Relaxed structures: Sr2MgIn3

In Sr2MgIn3, every In atom was replaced by Al, Ga, Hg or Pb. Each began in the structure of Sr2MgIn3, and the atoms and the lattice relaxed within its symmetry.

Sr2MgIn3 (Cm), relaxed in PBEsol:
{"group": "Cm", "cell": {"a": 11.706, "b": 5.014, "c": 8.057, "beta": 132.45}, "sites": [["In", "2a", 0.1149, 0.5, 0.4142], ["In", "2a", 0.2908, 0, 0.9877], ["In", "2a", 0.2955, 0, 0.6005], ["Mg", "2a", 0.122, 0.5, 0.8027], ["Sr", "2a", 0.4112, 0.5, 0.4055], ["Sr", "2a", 0.4988, 0.5, 0.9974]]}

Sr2MgIn3 (Cm), relaxed in r2SCAN+rVV10:
{"group": "Cm", "cell": {"a": 11.776, "b": 5.025, "c": 8.136, "beta": 132.48}, "sites": [["In", "2a", 0.1142, 0.5, 0.4137], ["In", "2a", 0.2907, 0, 0.9881], ["In", "2a", 0.2958, 0, 0.602], ["Mg", "2a", 0.1223, 0.5, 0.8007], ["Sr", "2a", 0.4106, 0.5, 0.405], ["Sr", "2a", 0.4994, 0.5, 0.9985]]}

Sr2MgIn3 (Cm), relaxed in HSE06:
{"group": "Cm", "cell": {"a": 11.874, "b": 5.062, "c": 8.2, "beta": 132.46}, "sites": [["In", "2a", 0.1142, 0.5, 0.4143], ["In", "2a", 0.2914, 0, 0.988], ["In", "2a", 0.2952, 0, 0.6013], ["Mg", "2a", 0.1225, 0.5, 0.8019], ["Sr", "2a", 0.4107, 0.5, 0.4048], ["Sr", "2a", 0.4991, 0.5, 0.9976]]}

Sr2MgAl3 (Cm), relaxed in PBEsol:
{"group": "Cm", "cell": {"a": 11.365, "b": 4.81, "c": 7.898, "beta": 133.61}, "sites": [["Al", "2a", 0.1154, 0.5, 0.4143], ["Al", "2a", 0.282, 0, 0.6051], ["Al", "2a", 0.3045, 0, 0.9917], ["Mg", "2a", 0.1196, 0.5, 0.7954], ["Sr", "2a", 0.0067, 0, 0.0025], ["Sr", "2a", 0.4048, 0.5, 0.3988]]}

Sr2MgAl3 (Cm), relaxed in HSE06:
{"group": "Cm", "cell": {"a": 11.499, "b": 4.833, "c": 7.99, "beta": 133.48}, "sites": [["Al", "2a", 0.1139, 0.5, 0.4131], ["Al", "2a", 0.2813, 0, 0.6057], ["Al", "2a", 0.3051, 0, 0.9925], ["Mg", "2a", 0.1217, 0.5, 0.7957], ["Sr", "2a", 0.0065, 0, 0.0021], ["Sr", "2a", 0.4047, 0.5, 0.3988]]}

Sr2MgGa3 (Cm), relaxed in PBEsol:
{"group": "Cm", "cell": {"a": 11.122, "b": 4.69, "c": 7.774, "beta": 133.46}, "sites": [["Ga", "2a", 0.1136, 0.5, 0.4135], ["Ga", "2a", 0.2848, 0, 0.6057], ["Ga", "2a", 0.3029, 0, 0.9955], ["Mg", "2a", 0.122, 0.5, 0.7942], ["Sr", "2a", 0.0052, 0, 0.0024], ["Sr", "2a", 0.4044, 0.5, 0.3966]]}

Sr2MgGa3 (Cm), relaxed in HSE06:
{"group": "Cm", "cell": {"a": 11.296, "b": 4.736, "c": 7.887, "beta": 133.29}, "sites": [["Ga", "2a", 0.1125, 0.5, 0.4128], ["Ga", "2a", 0.2844, 0, 0.6056], ["Ga", "2a", 0.3029, 0, 0.9962], ["Mg", "2a", 0.124, 0.5, 0.7951], ["Sr", "2a", 0.0044, 0, 0.0015], ["Sr", "2a", 0.4047, 0.5, 0.3968]]}

Sr2MgHg3 (Cm), relaxed in PBEsol:
{"group": "Cm", "cell": {"a": 11.462, "b": 4.997, "c": 7.828, "beta": 132.46}, "sites": [["Hg", "2a", 0.1164, 0.5, 0.4156], ["Hg", "2a", 0.281, 0, 0.9819], ["Hg", "2a", 0.3021, 0, 0.6008], ["Mg", "2a", 0.1221, 0.5, 0.7994], ["Sr", "2a", 0.0044, 0, 0.0081], ["Sr", "2a", 0.4069, 0.5, 0.4022]]}

Sr2MgHg3 (Cm), relaxed in HSE06:
{"group": "Cm", "cell": {"a": 11.727, "b": 5.087, "c": 8.031, "beta": 132.99}, "sites": [["Hg", "2a", 0.1171, 0.5, 0.4173], ["Hg", "2a", 0.2802, 0, 0.9828], ["Hg", "2a", 0.302, 0, 0.5978], ["Mg", "2a", 0.1231, 0.5, 0.8021], ["Sr", "2a", 0.0019, 0, 0.0043], ["Sr", "2a", 0.4088, 0.5, 0.4035]]}

Sr2MgPb3 (Cm), relaxed in PBEsol:
{"group": "Cm", "cell": {"a": 11.975, "b": 4.966, "c": 7.944, "beta": 126.79}, "sites": [["Mg", "2a", 0.1249, 0.5, 0.785], ["Pb", "2a", 0.1123, 0.5, 0.3931], ["Pb", "2a", 0.2771, 0, 0.9925], ["Pb", "2a", 0.3128, 0, 0.6295], ["Sr", "2a", 0.0063, 0, 0.0123], ["Sr", "2a", 0.3995, 0.5, 0.3956]]}

Sr2MgPb3 (Cm), relaxed in r2SCAN+rVV10:
{"group": "Cm", "cell": {"a": 12.016, "b": 4.914, "c": 8.022, "beta": 126.12}, "sites": [["Mg", "2a", 0.126, 0.5, 0.7803], ["Pb", "2a", 0.1131, 0.5, 0.394], ["Pb", "2a", 0.2748, 0, 0.9905], ["Pb", "2a", 0.3144, 0, 0.6352], ["Sr", "2a", 0.0071, 0, 0.0145], ["Sr", "2a", 0.3977, 0.5, 0.3933]]}

Sr2MgPb3 (Cm), relaxed in HSE06:
{"group": "Cm", "cell": {"a": 12.093, "b": 4.963, "c": 8.094, "beta": 126.22}, "sites": [["Mg", "2a", 0.1265, 0.5, 0.781], ["Pb", "2a", 0.1134, 0.5, 0.3949], ["Pb", "2a", 0.2762, 0, 0.9907], ["Pb", "2a", 0.3117, 0, 0.6343], ["Sr", "2a", 0.007, 0, 0.0127], ["Sr", "2a", 0.3982, 0.5, 0.3942]]}

Sr2MgHg3 (Cm), held on the lattice of Sr2MgIn3, relaxed in r2SCAN:
{"group": "Cm", "cell": {"a": 11.842, "b": 5.047, "c": 8.192, "beta": 132.5}, "sites": [["Hg", "2a", 0.1171, 0.5, 0.4196], ["Hg", "2a", 0.28, 0, 0.9896], ["Hg", "2a", 0.3032, 0, 0.5876], ["Mg", "2a", 0.1248, 0.5, 0.8073], ["Sr", "2a", 0.4123, 0.5, 0.4057], ["Sr", "2a", 0.4957, 0.5, 0.9982]]}

Sr2MgHg3 (Cm), held on the lattice of Sr2MgIn3, relaxed in PBEsol:
{"group": "Cm", "cell": {"a": 11.706, "b": 5.014, "c": 8.057, "beta": 132.45}, "sites": [["Hg", "2a", 0.1161, 0.5, 0.4176], ["Hg", "2a", 0.2823, 0, 0.9849], ["Hg", "2a", 0.3018, 0, 0.5972], ["Mg", "2a", 0.1232, 0.5, 0.8015], ["Sr", "2a", 0.0016, 0, 0.0044], ["Sr", "2a", 0.408, 0.5, 0.4023]]}

Sr2MgHg3 (Cm), held on the lattice of Sr2MgIn3, relaxed in HSE06:
{"group": "Cm", "cell": {"a": 11.875, "b": 5.062, "c": 8.201, "beta": 132.47}, "sites": [["Hg", "2a", 0.1167, 0.5, 0.418], ["Hg", "2a", 0.2818, 0, 0.9871], ["Hg", "2a", 0.3015, 0, 0.5926], ["Mg", "2a", 0.1245, 0.5, 0.8057], ["Sr", "2a", 0.4098, 0.5, 0.4038], ["Sr", "2a", 0.4987, 0.5, 0.0007]]}
